Relaxed structures: amorphous Ge50Si13Se37

A learned potential made each cell by melting and quenching, and DFT then relaxed it at 0 K.

A cell of the glass, with its volume free (50 Ge, 37 Se and 13 Si atoms), relaxed in r2SCAN+rVV10:
100
Lattice="13.7524 0 0 0 13.7524 0 0 0 13.7524" pbc="T T T"
Ge 4.749 10.625 0.012
Ge 9.879 13.436 0.91
Ge 7.21 5.688 1.022
Se 10.996 9.243 0.963
Ge 8.936 1.969 1.053
Ge 0.191 13.003 1.117
Si 6.332 11.912 1.292
Ge 9.714 5.793 1.512
Se 0.67 7.462 1.467
Se 6.555 7.907 1.743
Ge 3.223 1.337 1.775
Ge 3.697 3.766 1.852
Ge 3.362 10.391 2.043
Ge 0.791 10.538 1.957
Ge 12.702 3.259 2.06
Ge 4.044 7.993 2.101
Ge 10.3 3.569 2.299
Ge 5.206 0.029 2.378
Ge 7.032 1.721 2.622
Ge 6.063 4.026 2.584
Si 10.782 7.68 2.578
Ge 13.343 1.027 2.794
Se 10.17 12.183 2.936
Si 12.992 7.037 3.151
Se 6.992 10.85 3.182
Ge 0.011 4.851 3.546
Si 1.788 1.201 3.721
Ge 2.451 4.643 3.782
Ge 3.875 6.606 4.237
Se 9.635 8.772 4.233
Ge 4.762 10.414 4.162
Se 0.937 11.162 4.445
Ge 9.471 3.557 4.595
Ge 6.018 5.388 4.63
Se 4.594 12.902 4.659
Si 10.011 13.584 4.71
Se 8.153 1.438 4.81
Si 2.178 12.961 4.829
Ge 12.112 0.926 4.926
Se 13.498 8.182 5.073
Si 2.369 2.839 5.369
Ge 8.241 5.354 5.734
Ge 13 4.575 5.798
Si 11.327 2.963 5.908
Ge 9.905 7.159 5.943
Se 4.419 2.135 6.089
Si 12.258 6.728 6.334
Se 3.062 7.503 6.357
Se 9.379 12.324 6.5
Ge 5.432 4.231 6.709
Ge 13.108 13.721 6.959
Se 1.71 13.209 7.093
Ge 0.861 3.472 7.216
Se 12.349 10.211 7.395
Se 4.993 10.909 7.538
Si 11.354 12.229 7.722
Ge 3.898 5.792 7.812
Ge 7.719 4.094 7.863
Se 9.131 8.383 7.953
Se 10.803 2.661 8.096
Ge 13.086 1.916 8.424
Se 12.528 6.865 8.579
Ge 2.92 10.077 8.717
Se 5.887 0.693 8.79
Si 11.314 8.771 8.828
Ge 2.161 4.499 9.016
Ge 7.696 6.339 9.036
Si 5.189 12.327 9.243
Ge 5.338 7.009 9.382
Se 10.509 12.735 9.752
Se 3.101 2.449 9.867
Se 3.001 12.352 10.139
Ge 13.749 10.574 10.448
Se 4.116 8.682 10.541
Se 1.026 5.712 10.73
Ge 13.237 1.425 10.833
Se 5.466 4.97 10.778
Si 6.81 0.384 10.859
Se 8.805 1.469 10.899
Se 6.702 11.829 10.878
Se 11.48 9.426 10.959
Se 8.947 6.375 11.084
Ge 12.584 12.798 11.052
Ge 1.644 2.069 11.741
Se 11.606 2.635 12.094
Ge 7.309 5.163 12.312
Se 5.724 1.45 12.612
Ge 1.466 4.352 12.636
Ge 2.99 11.918 12.595
Ge 7.817 2.69 12.684
Se 1.189 10.285 12.652
Ge 5.649 8.443 12.771
Ge 3.831 4.678 13.322
Se 11.295 5.905 13.338
Ge 12.766 8.083 13.42
Ge 2.049 0.352 13.526
Ge 12.916 4.06 13.526
Se 11.899 12.514 13.461
Se 3.545 7.163 13.606
Se 8.145 12.178 13.62

A cell of the glass, with its volume free (50 Ge, 37 Se and 13 Si atoms), relaxed in r2SCAN+rVV10:
100
Lattice="13.6114 0 0 0 13.6114 0 0 0 13.6114" pbc="T T T"
Si 1.292 12.694 0.132
Se 10.129 4.771 0.393
Se 9.338 12.442 0.622
Ge 6.616 9.104 0.849
Se 2.915 4.112 0.852
Ge 7.874 5.379 0.959
Ge 3.187 7.258 1.121
Ge 3.034 0.299 1.266
Ge 6.595 3.274 1.433
Ge 2.835 9.677 1.36
Se 13.124 7.455 1.517
Ge 5.281 12.846 1.459
Se 13.137 3.434 1.737
Se 13.371 12.19 1.719
Ge 4.996 10.51 2.029
Si 10.921 3.597 2.185
Si 7.205 7.292 2.329
Se 10.22 1.455 2.449
Ge 4.54 4.063 2.664
Ge 1.413 6.464 2.728
Ge 4.948 6.542 2.737
Se 10.911 10.159 2.901
Ge 1.118 10.545 2.94
Ge 7.971 1.985 3.02
Si 12.857 8.999 3.164
Ge 6.684 13.541 3.379
Se 8.216 11.742 3.624
Ge 2.353 0.542 3.672
Ge 0.665 4.248 3.732
Se 10.27 4.877 4.038
Ge 2.87 2.949 4.244
Se 0.021 0.9 4.429
Ge 4.568 10.371 4.415
Ge 8.012 8.133 4.466
Ge 2.503 11.765 4.644
Se 1.8 7.841 4.727
Ge 4.18 7.944 4.682
Ge 8.425 3.473 4.913
Se 12.12 7.618 4.91
Ge 10.223 9.133 5.02
Ge 6.899 10.308 4.988
Se 6.418 4.673 5.256
Se 5.52 0.173 5.482
Ge 12.471 4.614 5.539
Se 9.256 0.306 6.175
Ge 7.052 6.759 6.25
Se 3.515 3.252 6.541
Si 0.56 0.594 6.643
Se 13.147 10.38 6.642
Ge 10.419 11 6.828
Ge 1.406 11.971 6.843
Si 7.239 13.222 6.895
Ge 9.147 2.545 7.033
Se 4.928 7.508 6.985
Ge 11.6 2.807 7.12
Se 1.057 5.86 7.277
Se 7.479 10.947 7.251
Ge 12.219 6.403 7.439
Si 1.806 2.282 7.75
Se 12.293 0.637 7.95
Se 8.638 6.285 7.942
Ge 12.8 8.797 8.571
Si 0.665 4.133 8.704
Se 6.577 0.389 8.921
Si 7.623 2.484 8.912
Se 10.403 9.605 8.961
Se 5.917 3.971 9.101
Ge 2.269 12.002 9.113
Se 12.002 4.103 9.162
Se 2.755 9.386 9.218
Ge 4.664 11.227 9.393
Ge 8.506 8.148 9.514
Se 2.994 1.385 9.559
Ge 13.599 12.571 9.959
Ge 6.306 9.314 10.28
Se 9.432 12.6 10.502
Ge 13.285 10.234 10.588
Se 8.887 2.88 10.758
Si 1.491 4.348 10.875
Se 3.499 5.502 10.947
Ge 6.795 3.962 11.347
Se 9.481 6.932 11.434
Ge 1.731 9.127 11.359
Ge 7.672 11.194 11.44
Si 1.835 2.082 11.477
Se 4.318 12.077 11.793
Si 0.352 0.28 11.958
Se 0.154 5.665 12.165
Ge 7.227 6.248 12.333
Ge 2.247 6.929 12.418
Ge 5.527 8.072 12.406
Si 10.673 12.529 12.373
Se 11.823 0.894 12.591
Se 11.893 10.473 12.617
Ge 5.93 2.149 12.871
Ge 2.485 10.841 12.879
Ge 6.511 13.139 12.862
Ge 3.482 2.117 13.275
Ge 10.386 8.553 13.406
Ge 8.53 10.257 13.522

A cell of the glass, with its volume free (50 Ge, 37 Se and 13 Si atoms), relaxed in r2SCAN+rVV10:
100
Lattice="13.6393 0 0 0 13.6393 0 0 0 13.6393" pbc="T T T"
Ge 9.831 2.629 0.034
Se 11.848 4.139 0.022
Ge 3.003 12.674 0.038
Ge 9.87 6.25 0.657
Se 6.349 7.966 0.695
Se 4.48 4.093 0.986
Se 6.317 11.82 1.306
Ge 5.109 1.885 1.649
Ge 1.872 8.263 1.568
Si 1.068 1.858 1.705
Si 12.549 0.939 1.909
Ge 9.522 10.221 1.926
Ge 3.013 0.425 2.164
Se 11.331 8.671 2.161
Ge 7.073 9.794 2.29
Se 0.381 11.184 2.621
Ge 10.743 2.392 2.654
Se 3.873 9.305 2.653
Se 7.436 2.318 2.758
Se 8.578 6.231 2.827
Se 1.104 3.745 2.949
Ge 10.068 12.154 3.411
Ge 12.466 12.842 3.488
Se 1.439 6.836 3.827
Si 10.294 7.392 3.77
Ge 9.192 0.806 3.916
Se 5.426 5.113 4.248
Ge 11.71 3.82 4.442
Ge 3.244 0.512 4.621
Ge 2.64 8.784 4.645
Ge 5.68 13.502 4.554
Ge 6.785 9.329 4.733
Si 1.089 10.579 4.701
Ge 7.154 3.586 4.873
Ge 12.13 6.318 5.025
Ge 1.971 2.83 5.06
Ge 9.14 8.857 5.247
Ge 5.819 7.149 5.532
Ge 9.848 11.126 5.648
Ge 9.616 3.895 5.811
Ge 1.741 12.598 5.751
Ge 13.079 13.449 5.805
Ge 13.26 2.317 5.9
Ge 2.288 5.399 5.866
Se 13.163 9.518 5.956
Ge 5.948 11.376 6.104
Si 8.392 0.791 6.27
Se 6.237 1.706 6.301
Ge 3.612 7.409 6.498
Ge 11.965 11.454 6.773
Ge 8.142 12.159 7.023
Se 10.563 5.837 7.067
Si 8.979 7.56 7.214
Se 0.417 6.015 7.362
Se 7.029 6.4 7.473
Se 9.667 2.183 7.554
Si 2.587 12.194 7.925
Ge 4.514 10.743 8.097
Se 3.424 0.683 8.324
Se 0.243 2.483 8.353
Se 3.436 4.383 8.648
Ge 3.938 8.443 8.715
Si 1.154 4.58 8.924
Ge 9.384 8.964 9.144
Ge 12.359 10.944 9.099
Ge 8.845 11.375 9.267
Se 11.734 8.684 9.6
Si 1.007 11.645 9.601
Se 6.955 0.561 9.727
Se 1.746 8.284 9.758
Ge 12.2 1.485 10.043
Si 4.766 0.08 10.078
Se 6.333 3.74 10.188
Se 10.816 12.381 10.201
Se 9.4 5.88 10.437
Ge 5.104 11.402 10.441
Ge 5.389 7.521 10.593
Se 0.749 13.619 10.747
Ge 4.426 5.128 10.813
Ge 7.926 7.792 10.759
Se 0.421 5.22 10.965
Ge 7.35 12.175 11.045
Se 9.548 2.327 11.108
Si 1.767 10.107 11.175
Si 8.243 4.172 11.334
Ge 12.979 3.229 11.808
Ge 4.137 0.846 12.262
Ge 3.791 10.658 12.363
Ge 3.566 3.319 12.545
Se 13.626 10.205 12.63
Si 4.61 8.424 12.777
Ge 0.514 12.569 12.989
Se 1.276 2.323 13.097
Ge 8.52 8.112 13.098
Se 9.515 10.385 13.173
Se 6.298 1.114 13.31
Se 2.923 7.02 13.328
Ge 8.167 12.727 13.45
Se 8.036 4.517 13.613
Se 11.963 13.489 13.602

A cell of the glass, with its volume free (50 Ge, 37 Se and 13 Si atoms), relaxed in r2SCAN+rVV10:
100
Lattice="13.7187 0 0 0 13.7187 0 0 0 13.7187" pbc="T T T"
Ge 8.144 0.635 0.05
Se 8.631 3.169 0.211
Se 8.822 10.839 0.19
Se 11.382 0.58 0.436
Se 12.09 4.726 0.45
Ge 6.128 3.781 0.583
Si 11.035 10.386 0.595
Ge 1.556 1.203 0.75
Se 7.603 6.419 0.779
Se 5.757 1.018 1.032
Se 0.986 12.39 1.006
Si 5.892 7.91 1.253
Si 11.463 8.218 1.272
Si 12.648 13.09 1.889
Se 13.594 8.032 2.123
Se 4.388 6.652 2.373
Ge 5.216 11.46 2.413
Se 11.425 11.376 2.65
Se 6.707 9.372 2.851
Se 10.18 7.474 3.029
Se 3.094 10.117 3.1
Ge 1.611 1.483 3.241
Se 3.421 13.683 3.631
Se 13.217 0.503 3.785
Se 10.198 3.167 3.819
Si 12.266 7.544 3.936
Se 8.627 13.707 4.007
Ge 4.641 8.387 4.163
Se 6.365 2.989 4.526
Se 2.029 3.343 4.676
Ge 2.102 11.69 4.745
Ge 6.529 12.704 4.655
Se 12.846 5.511 4.767
Ge 8.53 2.072 5.162
Se 8.902 9.752 5.254
Ge 5.191 1.054 5.357
Si 10.786 4.688 5.392
Se 12.819 9.177 5.439
Se 9.087 6.083 5.915
Se 11.346 12.464 6.037
Se 5.284 5.827 6.445
Ge 3.363 2.338 6.457
Se 2.138 7.958 6.476
Ge 10.886 10.146 6.454
Ge 7.428 11.215 6.469
Se 3.94 11.651 6.592
Se 0.035 1.072 6.986
Se 11.489 3.543 7.262
Ge 5.514 9.882 7.429
Ge 4.237 7.644 7.644
Ge 8.911 2.723 7.659
Si 12.74 12.889 7.763
Ge 4.605 4.012 7.86
Si 2.033 1.032 8.029
Se 6.194 2.09 8.129
Ge 8.315 5.269 8.144
Se 0.474 11.154 8.199
Se 8.722 12.314 8.234
Ge 0.721 7.296 8.301
Ge 2.515 12.395 8.393
Se 0.89 4.865 8.576
Se 8.511 8.339 8.712
Ge 10.764 9.344 8.786
Ge 10.698 5.184 8.909
Ge 12.087 7.289 9.098
Ge 9.783 1.361 9.71
Ge 5.669 10.68 9.75
Ge 11.637 13.352 9.815
Ge 3.953 7.231 10.087
Ge 4.365 4.835 10.219
Si 7.588 12.005 10.207
Si 1.981 1.571 10.304
Ge 1.661 8.218 10.447
Ge 3.74 11.882 10.462
Ge 6.04 1.731 10.556
Ge 11.118 11 10.608
Ge 10.537 3.494 10.736
Ge 0.29 5.002 10.977
Ge 0.039 0.227 11.086
Ge 3.961 0.52 11.121
Ge 8.096 8.319 11.068
Ge 5.681 8.643 11.104
Ge 7.977 0.437 11.204
Ge 2.377 3.798 11.255
Ge 13.135 7.35 11.377
Ge 8.903 10.562 11.545
Ge 2.185 10.372 11.571
Ge 6.126 3.906 11.669
Si 8.54 4.225 11.837
Si 12.421 3.638 12.199
Ge 8.984 6.502 12.449
Ge 12.496 10.065 12.405
Ge 0.405 11.844 12.351
Ge 13.253 1.582 13.018
Ge 11.387 6.753 13.126
Si 4.948 9.249 13.279
Se 2.692 8.91 13.438
Ge 3.779 1.213 13.457
Se 5.383 11.441 13.544
Se 3.054 3.586 13.589

A cell of the glass, with its volume free (50 Ge, 37 Se and 13 Si atoms), relaxed in r2SCAN+rVV10:
100
Lattice="13.6441 0 0 0 13.6441 0 0 0 13.6441" pbc="T T T"
Si 2.494 9.412 0.342
Ge 12.737 2.401 0.359
Ge 9.739 10.735 0.439
Si 8.417 5.487 0.539
Se 9.106 3.296 0.608
Se 4.457 8.307 0.642
Se 0.999 7.835 0.889
Ge 4.464 12.16 0.929
Ge 5.911 10.167 0.961
Se 13.368 4.655 1.314
Ge 12.959 9.597 1.387
Se 7.948 13.489 1.614
Se 2.376 11.241 1.694
Si 11.551 5.898 1.937
Ge 2.666 1.851 2.229
Ge 0.073 1.602 2.491
Se 12.693 13.073 2.619
Se 3.011 4.26 2.739
Se 7.936 5.675 2.757
Ge 9.124 11.607 2.821
Si 12.09 7.989 2.965
Se 4.587 13.319 3.064
Se 6.91 9.989 3.198
Si 10.004 4.807 3.343
Si 6.72 0.51 3.369
Se 6.566 2.735 3.543
Se 9.93 8.614 3.605
Se 10.384 2.594 3.686
Ge 5.675 7.163 4.488
Ge 12.691 2.781 4.57
Se 13.599 7.857 4.681
Si 13.085 12.832 4.832
Ge 5.426 11.084 4.995
Se 1.635 12.232 5.05
Ge 3.145 4.027 5.086
Se 3.745 8.708 5.116
Se 7.551 13.096 5.309
Se 2.54 1.766 5.462
Se 11.535 11.308 5.477
Se 10.042 5.375 5.586
Si 9.621 7.613 5.634
Ge 6.025 2.615 5.943
Se 5.162 5.024 6.034
Se 12.372 0.918 6.106
Se 1.674 5.51 6.316
Ge 12.861 9.541 6.267
Se 7.404 7.649 6.463
Ge 13.128 4.423 6.751
Se 8.687 2.447 7.005
Ge 6.866 10.065 6.986
Ge 11.105 8.321 7.379
Ge 2.971 8.844 7.422
Si 7.59 0.439 7.504
Ge 1.758 12.623 7.455
Ge 2.148 1.536 7.895
Ge 0.943 10.283 7.871
Ge 12.107 6.251 8.191
Ge 4.865 9.957 8.442
Se 9.336 12.903 8.383
Ge 4.485 2.6 8.533
Ge 2.395 6.693 8.45
Ge 3.977 12.255 8.515
Se 0.056 2.797 8.606
Ge 8.284 10.819 8.921
Ge 5.587 0.416 8.955
Ge 9.015 3.449 9.253
Ge 9.934 9.075 9.372
Ge 10.241 5.591 9.661
Ge 0.308 6.891 9.709
Ge 8.321 7.202 9.718
Se 4.221 6.061 9.779
Se 12.557 13.261 9.806
Se 6.771 3.722 9.92
Ge 0.303 9.309 10.078
Ge 3.493 3.826 10.451
Ge 1.037 3.808 10.71
Se 5.136 9.55 10.781
Ge 2.869 12.373 10.78
Se 9.701 1.761 10.9
Ge 11.675 9.605 11.035
Ge 6.934 11.211 11.009
Si 0.757 13.516 11.194
Ge 6.4 0.006 11.281
Si 11.871 11.908 11.518
Ge 11.475 5.386 11.774
Ge 1.88 10.316 11.757
Ge 0.293 5.803 11.939
Ge 7.302 2.343 11.993
Ge 8.146 7.68 12.128
Ge 0.911 1.972 12.32
Ge 4.226 13.54 12.511
Ge 10.827 3.16 12.596
Se 4.306 3.716 12.751
Se 10.247 12.788 12.824
Se 0.167 11.956 12.884
Se 6.6 6.041 13.003
Ge 7.732 9.984 12.973
Si 3.061 1.878 13.385
Si 11.304 9.021 13.377
Ge 10.405 6.735 13.527

A cell of the glass, with its volume free (50 Ge, 37 Se and 13 Si atoms), relaxed in r2SCAN+rVV10:
100
Lattice="13.6198 0 0 0 13.6198 0 0 0 13.6198" pbc="T T T"
Ge 10.279 6.398 0.231
Se 0.902 9.785 0.223
Ge 6.431 5.321 0.47
Si 2.132 13.364 0.589
Se 11.793 12.104 0.874
Se 7.565 11.386 1.142
Se 2.778 1.901 1.218
Se 12.334 6.713 1.317
Ge 10.352 0.64 1.504
Ge 7.776 8.682 1.516
Se 3.786 12.049 1.492
Se 8.463 6.065 1.75
Ge 5.145 1.842 1.94
Ge 12.396 2.145 1.946
Ge 4.111 8.369 1.85
Ge 0.062 13.451 1.858
Ge 2.288 10.172 2.081
Se 2.992 6.237 2.392
Ge 6.041 4.059 2.635
Se 8.227 2.753 2.871
Ge 9.812 9.068 2.964
Ge 10.95 11.259 3.029
Ge 7.081 12.313 3.365
Se 5.979 8.332 3.451
Ge 1.161 11.915 3.498
Ge 9.471 13.128 3.543
Ge 11.27 7.048 3.577
Ge 5.157 0.252 3.846
Se 12.034 2.254 4.392
Si 2.781 5.856 4.638
Se 13.119 8.693 4.595
Si 12.806 11.073 4.561
Se 0.781 4.711 4.684
Si 3.009 13.022 4.684
Ge 6.602 10.312 4.763
Si 8.35 2.264 5.115
Se 4.593 4.565 5.084
Si 10.309 1.018 5.214
Se 8.793 9.343 5.165
Se 1.947 1.327 5.391
Ge 6.383 1.073 5.867
Se 2.764 7.652 6.062
Se 8.65 4.22 6.322
Se 3.257 11.567 6.408
Ge 12.577 12.166 6.704
Si 12.614 8.146 6.816
Ge 9.352 11.814 6.788
Se 10.825 6.716 6.854
Se 6.818 7.295 6.855
Si 0.684 4.497 6.991
Ge 5.443 10.576 7.011
Ge 6.957 12.576 7.079
Ge 1.002 0.101 7.272
Ge 4.385 4.353 7.43
Ge 10.777 0.16 7.46
Ge 0.934 6.853 7.454
Ge 5.861 2.471 7.79
Se 12.283 3.857 7.781
Ge 8.933 7.857 7.892
Ge 12.705 10.17 8.144
Si 2.358 3.363 8.172
Ge 12.761 1.538 8.291
Si 7.911 3.503 8.366
Ge 5.321 6.387 8.503
Ge 9.234 10.169 8.647
Ge 2.602 1.034 8.928
Se 1.262 10.283 9.114
Se 6.829 13.454 9.448
Ge 1.636 7.954 9.523
Si 4.95 1.227 9.581
Se 9.543 2.531 9.688
Ge 7.057 5.242 9.744
Ge 4.069 7.992 9.907
Ge 4.817 10.379 9.856
Se 11.208 9.959 9.983
Se 9.019 6.601 10.07
Ge 7.317 9.902 10.122
Se 2.33 4.545 10.161
Se 12.887 1.449 10.769
Si 1.514 1.134 11.034
Ge 13.515 4.751 11.068
Se 0.104 7.422 11.313
Ge 7.619 11.953 11.307
Ge 7.74 8.071 11.679
Se 9.687 12.939 11.698
Ge 5.129 2.366 11.769
Si 8.966 3.075 11.876
Ge 6.836 4.175 11.915
Se 3.998 6.786 12.004
Se 2.249 12.811 11.983
Ge 2.639 2.913 12.21
Se 4.687 10.207 12.453
Se 10.738 4.288 12.788
Se 9.762 8.587 12.944
Ge 5.955 12.136 13.092
Ge 8.791 1.012 13.192
Se 1.049 4.353 13.283
Ge 1.599 7.431 13.365
Ge 6.206 0.931 13.503
Ge 5.771 7.705 13.46
